Relaxed structures: amorphous Si62Y22Sc16 oxide

A learned potential made each cell by melting and quenching, and set its density. DFT then relaxed only the atoms.

A cell of the glass (O51Sc4Si18Y6), relaxed in r2SCAN:
79
Lattice="10.3116 0 0 0 10.3116 0 0 0 10.3116" pbc="T T T"
Si 1.845 5.735 0.126
O 1.018 1.408 0.184
O 1.258 4.212 0.259
Y 3.389 0.563 0.615
O 5.12 2.084 0.682
O 5.941 4.852 0.739
Sc 7.766 5.658 0.76
Si 1.119 2.795 1.056
O 7.496 2.814 1.099
O 7.14 7.471 1.129
Y 4.888 7.103 1.296
Si 5.882 3.33 1.356
O 1.294 6.601 1.401
O 7.375 10.198 1.41
O 3.072 8.58 1.575
O 2.487 2.536 1.862
O 10.072 2.904 1.935
Si 7.189 8.818 2.134
Si 8.541 3.145 2.349
Si 1.902 7.809 2.355
O 8.183 4.719 2.581
O 0.715 8.824 2.787
O 5.48 3.454 2.933
O 5.756 8.712 2.888
O 8.434 8.473 3.131
O 5.439 6.223 3.282
Sc 3.589 2.911 3.51
O 8.111 2.237 3.605
O 2.568 7.067 3.685
O 3.523 0.991 3.849
Si 9.781 9.023 3.798
O 9.632 0.23 4.307
Sc 6.529 4.897 4.34
O 2.917 4.506 4.405
Sc 5.225 7.687 4.602
O 0.568 5.631 4.776
Si 2.201 5.869 4.81
Si 8.636 1.379 4.87
O 10.042 8.073 5.102
Si 3.529 0.416 5.346
O 8.24 5.909 5.252
Si 9.707 6.504 5.431
O 4.954 9.845 5.497
O 7.435 0.686 5.742
O 2.34 9.734 5.7
O 9.482 2.407 5.78
O 6.55 3.485 5.77
O 6.928 8.366 5.829
O 5.516 6.169 5.914
Si 6.421 9.834 6.223
O 3.66 1.708 6.322
O 2.581 6.489 6.259
O 9.816 6.734 7.108
Y 7.245 6.595 7.246
Y 1.712 8.47 7.24
Si 9.584 2.776 7.351
Si 6.6 3.347 7.364
O 10.213 4.258 7.582
Y 4.156 5.759 7.85
Si 3.926 2.244 7.857
O 8.061 2.797 7.943
O 3.475 3.773 7.934
O 6.148 9.807 7.86
O 0.283 1.746 8.024
O 5.611 2.209 8.012
O 6.287 4.777 8.046
O 3.731 8.347 8.001
Si 10.076 5.659 8.351
Si 5.113 8.758 8.704
O 5.85 7.309 8.824
O 3.383 1.203 8.938
O 0.953 9.614 8.879
O 1.13 6.234 9.022
Si 0.171 0.647 9.236
O 8.786 5.775 9.299
O 8.934 0.489 9.533
Y 6.902 0.865 9.921
O 3.412 5.971 10.217
O 5.062 9.477 10.152

A cell of the glass (O52Sc5Si17Y7), relaxed in r2SCAN:
81
Lattice="10.3939 0 0 0 10.3939 0 0 0 10.3939" pbc="T T T"
Y 1.183 5.508 0.013
O 1.774 9.649 0.057
O 6.782 1.32 0.268
O 8.83 8.976 0.519
O 2.247 3.649 0.564
O 7.445 4.723 0.733
O 5.129 9.008 0.712
O 10.026 4.101 1.045
Si 5.869 7.639 1.054
Sc 8.506 0.51 1.223
O 3.633 1.547 1.277
Sc 5.235 0.461 1.387
O 9.2 6.506 1.424
Si 8.784 4.901 1.663
O 4.94 6.445 1.656
O 0.086 1.129 1.779
Si 3.106 2.986 1.751
O 1.638 6.804 1.794
Si 8.626 7.978 1.854
Y 1.128 9.184 2.043
O 4.358 3.899 2.238
O 7.043 7.911 2.153
O 7.083 0.623 2.694
Si 4.715 5.358 2.854
O 1.983 2.798 2.955
O 9.494 8.772 2.956
Si 0.851 1.661 3.177
O 8.368 4.565 3.185
Si 2.122 6.753 3.341
O 4.768 10.361 3.413
O 1.638 0.317 3.635
O 2.514 8.311 3.598
O 3.371 5.788 3.67
O 5.945 5.245 3.873
Si 6.275 0.21 4.037
O 10.111 2.151 4.2
O 0.858 6.43 4.312
Si 7.515 5.332 4.39
O 8.099 6.792 4.503
Sc 3.233 9.866 4.64
O 6.798 9.301 4.806
O 6.035 1.235 5.28
Sc 8.658 8.503 5.313
O 9.432 10.35 5.531
Si 9.775 1.488 5.668
O 7.543 4.576 5.84
Si 0.701 6.396 5.931
O 4.147 8.551 6.02
O 3.093 0.493 6.396
O 0.37 4.862 6.353
O 0.825 1.712 6.477
O 8.749 2.403 6.498
O 2.22 6.709 6.488
Y 6.388 2.861 6.636
O 10.016 7.409 6.557
Y 5.976 9.71 6.823
Si 3.495 7.522 7.071
O 4.37 3.85 7.184
O 7.696 8.626 7.224
Si 1.836 0.74 7.353
Y 2.014 3.707 7.358
Sc 9.097 4.206 7.476
O 4.694 6.501 7.458
O 1.065 9.811 7.93
O 6.63 0.998 8.066
Si 4.4 5.1 8.239
O 3.105 8.305 8.457
O 2.151 1.784 8.557
O 7.565 3.245 8.66
O 8.264 5.738 8.714
Y 8.927 7.853 8.7
O 0.314 3.913 8.78
O 2.892 5.169 8.833
Si 1.685 8.803 9.098
Si 7.499 1.727 9.238
O 5.599 4.874 9.285
O 0.695 7.516 9.311
O 9.024 1.26 9.71
Si 7.021 5.471 9.757
O 6.683 7.069 10.118
Y 0.651 2.235 10.171

A cell of the glass (O51Sc4Si18Y6), relaxed in r2SCAN:
79
Lattice="10.3116 0 0 0 10.3116 0 0 0 10.3116" pbc="T T T"
Sc 5.056 6.9 0.234
O 9.011 1.736 0.335
Si 2.033 5.345 0.267
O 7.006 7.143 0.323
O 3.044 4.019 0.377
Si 8.451 6.527 0.408
Y 5.477 0.363 0.721
O 8.553 4.946 0.729
O 3.15 0.299 0.794
O 9.366 9.749 1.268
O 1.305 8.342 1.405
O 6.559 2.214 1.563
Si 9.6 1.066 1.687
O 9.27 7.155 1.738
O 0.879 1.241 1.775
O 1.42 5.274 1.779
Si 10.145 8.502 2.01
Si 2.409 0.836 2.14
O 4.59 7.464 2.2
O 5.167 4.275 2.476
Sc 3.241 4.092 2.627
Sc 9.767 5.021 2.657
O 3.209 2.107 2.787
O 5.8 9.754 2.768
Si 6.245 3.119 2.881
O 8.844 1.271 3.089
O 7.767 3.734 3.3
Y 2.608 7.795 3.302
O 2.567 10.063 3.324
Si 5.441 8.289 3.363
O 10.242 3.372 3.571
O 0.024 8.784 3.61
Si 8.854 2.663 3.969
O 3.009 5.616 4.044
O 5.753 2.245 4.111
O 6.554 7.37 4.111
O 9.902 5.995 4.352
Y 4.429 0.675 4.465
O 4.317 8.587 4.52
Si 0.191 8.81 5.236
O 8.532 2.393 5.508
Si 3.609 5.22 5.505
O 5.193 5.499 5.534
O 1.631 8.015 5.477
Si 6.328 6.676 5.611
O 3.159 3.655 5.694
Si 9.231 6.312 5.765
O 7.705 5.86 5.876
O 0.415 10.253 5.892
O 9.352 7.962 5.968
O 6.74 0.62 6.522
O 3.86 1.225 6.541
O 2.968 6.158 6.673
Si 7.796 1.784 6.838
O 6.077 7.741 6.774
Si 2.997 2.531 6.901
Si 2.379 7.628 6.916
O 1.429 2.036 7.115
O 9.981 5.657 7.079
Si 0.469 0.751 7.319
O 3.279 8.777 7.538
O 9.174 1.068 7.599
Y 5.516 9.537 7.7
O 7.416 2.86 7.959
O 1.225 7.474 8.105
O 3.397 3.426 8.196
Si 0.172 6.272 8.47
O 0.718 10.197 8.68
Sc 8.888 0.104 9.439
O 0.927 5.178 9.402
O 9.326 6.972 9.387
O 6.998 10.257 9.405
Si 4.244 3.61 9.557
O 5.32 4.831 9.698
Y 2.462 8.924 9.747
O 5.039 2.247 9.822
O 4.702 8.772 9.818
Y 7.172 3.32 10.014
O 2.954 6.641 10.294

A cell of the glass (O51Sc4Si18Y6), relaxed in r2SCAN:
79
Lattice="10.3116 0 0 0 10.3116 0 0 0 10.3116" pbc="T T T"
O 7.075 0.089 0.332
Si 6.439 6.478 0.397
O 3.85 4.114 0.532
O 1.596 5.837 0.58
O 4.629 0.825 0.753
Y 3.969 8.93 0.827
O 10.027 0.788 0.915
Y 9.127 9.202 0.852
O 5.009 6.913 1.038
Si 10.079 2.353 1.138
O 1.245 2.957 1.443
Si 6.049 0.517 1.506
Sc 2.875 1.755 1.545
O 7.66 6.495 1.479
Sc 3.318 5.841 1.724
O 2.37 10.163 1.953
O 8.949 2.833 2.198
O 2.672 7.733 2.165
O 6.456 1.867 2.285
O 5.646 9.457 2.327
O 0.112 8.7 2.448
Si 1.655 8.886 2.766
Si 7.526 2.896 2.944
O 6.978 4.423 2.921
Si 7.763 5.868 3.01
O 3.265 4.885 3.339
O 9.331 5.505 3.317
O 3.109 2.202 3.606
O 7.062 6.932 3.978
Si 2.67 3.682 4.202
Sc 5.876 8.562 4.171
O 1.029 3.87 4.342
O 1.945 8.968 4.376
O 7.608 2.426 4.482
Si 0.076 5.183 4.513
O 7.028 10.074 4.512
O 4.189 7.355 4.889
O 0.972 6.427 4.954
O 4.261 9.86 5.148
Si 7.281 1.094 5.35
Si 3.237 8.607 5.28
Sc 4.13 1.595 5.521
O 3.521 3.667 5.6
O 9.395 5.05 5.856
O 8.653 0.831 6.154
O 6.652 4.682 6.345
Y 4.697 5.535 6.349
O 6.024 1.385 6.371
Y 0.161 7.08 6.788
O 2.661 8.312 6.835
Si 8.12 4.872 6.87
O 10.018 9.106 7.088
O 3.155 1.341 7.151
O 5.729 7.26 7.248
Si 8.853 10.107 7.364
O 8.255 6.453 7.569
O 7.505 9.193 7.743
O 8.621 3.599 7.778
O 0.728 2.287 7.887
Si 7.067 7.586 8
Si 2.043 1.329 8.297
Si 2.843 8.967 8.322
O 3.956 4.75 8.39
O 1.022 5.927 8.439
Si 9.508 2.464 8.5
O 8.843 0.956 8.58
O 1.69 10.087 8.56
Y 5.862 0.758 8.706
O 4.281 9.476 8.834
O 5.567 2.729 9.163
O 2.503 7.843 9.484
Y 1.897 4.082 9.573
Si 4.922 4.128 9.563
O 6.966 7.593 9.634
O 2.556 1.97 9.673
Si 1.136 6.906 9.76
O 6.214 5.082 9.941
O 10.178 7.838 9.882
O 9.786 3.098 9.974

A cell of the glass (O52Sc5Si17Y7), relaxed in r2SCAN:
81
Lattice="10.3939 0 0 0 10.3939 0 0 0 10.3939" pbc="T T T"
Si 0.638 1.042 0.026
Si 7.874 1.165 0.128
O 9.599 8.079 0.125
O 7.009 10.206 0.103
O 9.444 0.781 0.302
O 0.897 2.601 0.328
Sc 2.348 5.754 0.322
O 6.638 7.585 0.563
O 5.64 4.685 0.658
O 1.568 0.101 1.018
O 1.813 7.438 1.032
Y 5.145 9.338 1.046
O 0.727 5.009 1.327
O 7.493 1.984 1.504
Si 0.805 3.434 1.738
Si 7.293 6.975 1.894
Y 10.252 7.121 1.936
O 4.014 1.041 1.993
O 8.405 5.833 1.992
O 3.685 5.901 2.012
Si 5.087 5.126 2.116
Si 2.679 0.132 2.265
O 9.849 2.88 2.504
O 2.123 3.185 2.581
O 3.388 9.069 2.567
O 8.059 8.234 2.669
Si 8.577 1.956 2.796
O 6.113 6.247 2.83
Sc 5.668 1.762 2.981
O 6.324 10.223 3.004
O 8.872 0.389 3.127
O 5.089 3.857 3.113
Sc 2.859 7.304 3.442
O 1.721 0.504 3.547
Si 7.741 9.634 3.517
O 7.593 2.662 3.864
O 1.04 8.314 3.884
Y 7.859 4.856 4.155
O 9.937 5.36 4.285
Y 3.204 3.352 4.394
O 2.236 5.483 4.445
Si 1.224 9.766 4.647
O 4.817 1.657 4.784
O 7.82 9.201 5.033
Si 0.837 4.941 5.112
O 3.807 7.521 5.25
O 1.135 3.359 5.385
O 2.515 9.806 5.649
O 0.057 10.281 5.643
O 7.474 5.544 6.11
Si 5.137 0.983 6.242
Si 3.679 8.837 6.213
O 5.014 9.761 6.271
O 3.986 4.127 6.501
O 0.883 5.713 6.581
Sc 8.959 9.056 6.59
O 6.574 1.456 6.797
Y 0.785 1.796 7.034
O 9.136 2.225 7.123
O 3.923 1.553 7.177
Y 3.086 6.052 7.166
Si 7.67 6.02 7.628
O 10.389 7.991 7.559
O 3.167 8.201 7.604
Si 7.901 1.436 7.743
Si 3.709 3.072 7.746
O 7.645 7.646 7.8
Si 0.152 6.428 7.893
O 8.325 10.258 8.04
O 2.167 3.206 8.123
O 9.184 5.621 8.194
O 6.57 5.346 8.631
O 0.982 0.505 8.939
O 4.824 3.328 8.918
O 1.416 6.344 8.921
O 7.563 2.063 9.226
O 3.975 5.722 9.271
Si 5.302 4.792 9.451
Y 1.856 8.772 9.467
Sc 8.024 8.613 9.596
O 3.744 9.327 10.037

A cell of the glass (O51Sc5Si18Y5), relaxed in r2SCAN:
79
Lattice="10.2879 0 0 0 10.2879 0 0 0 10.2879" pbc="T T T"
O 4.319 9.151 0.041
O 0.497 10.146 0.034
O 8.754 3.581 0.343
Si 4.728 4.331 0.255
O 6.324 4.457 0.296
O 6.708 7.656 0.426
Si 0.043 3.865 0.501
O 3.976 5.751 0.469
O 6.539 1.848 0.655
O 0.71 2.422 0.811
Y 1.737 6.334 0.81
Si 1.018 0.884 1.213
Y 4.716 0.803 1.277
O 10.085 7.823 1.346
Sc 4.977 7.726 1.392
O 2.573 0.784 1.531
O 4.293 3.308 1.52
O 0.28 5.043 1.608
O 0.051 0.412 2.458
O 2.988 7.375 2.466
O 5.237 9.353 2.526
Sc 8.702 7.214 2.665
Si 4.068 3.597 3.105
O 6.734 6.737 3.129
O 8.186 9.135 3.161
O 8.103 1.557 3.287
O 2.47 3.765 3.254
Si 9.05 0.236 3.384
O 7.5 4.201 3.393
O 10.034 3.236 3.496
O 4.914 4.872 3.614
O 4.595 2.281 3.928
Si 8.473 3.007 3.97
Si 6.467 5.336 3.968
Si 2.888 7.904 3.988
Si 1.211 3.226 4.132
O 2.219 9.403 4.069
Sc 6.239 9.03 4.224
O 9.511 6.384 4.44
O 1.578 1.751 4.665
O 4.301 7.848 4.805
O 9.548 0.106 4.918
O 1.793 6.991 4.892
Si 2.148 0.322 5.144
O 6.205 0.601 5.234
Si 0.568 5.95 5.248
Si 4.883 1.495 5.34
O 1.145 4.393 5.292
O 8.359 2.987 5.55
O 6.589 5.596 5.559
O 3.648 0.534 5.666
O 6.914 8.166 5.823
Sc 8.271 6.951 6.424
O 1.321 10.044 6.446
Si 9.92 9.951 6.426
O 5.074 2.425 6.702
Y 5.103 6.915 6.714
O 9.765 8.368 6.676
O 0.295 6.016 6.855
Y 7.51 1.705 6.999
O 3.032 6.005 7.403
Y 1.74 7.829 7.388
O 9.233 0.589 7.485
O 2.583 2.744 7.468
Sc 1.716 4.53 7.667
O 3.928 8.632 7.733
Si 4.029 2.39 8.036
O 7.102 6.963 8.127
O 7.236 2.921 8.622
O 4.309 0.905 8.725
O 6.314 9.4 8.672
Si 4.677 9.573 8.804
O 4.308 3.515 9.185
Si 7.237 8.128 9.272
O 1.067 7.76 9.445
O 8.782 8.612 9.437
O 0.92 4.547 9.532
Si 7.244 3.105 10.21
Si 10.196 8.649 10.218
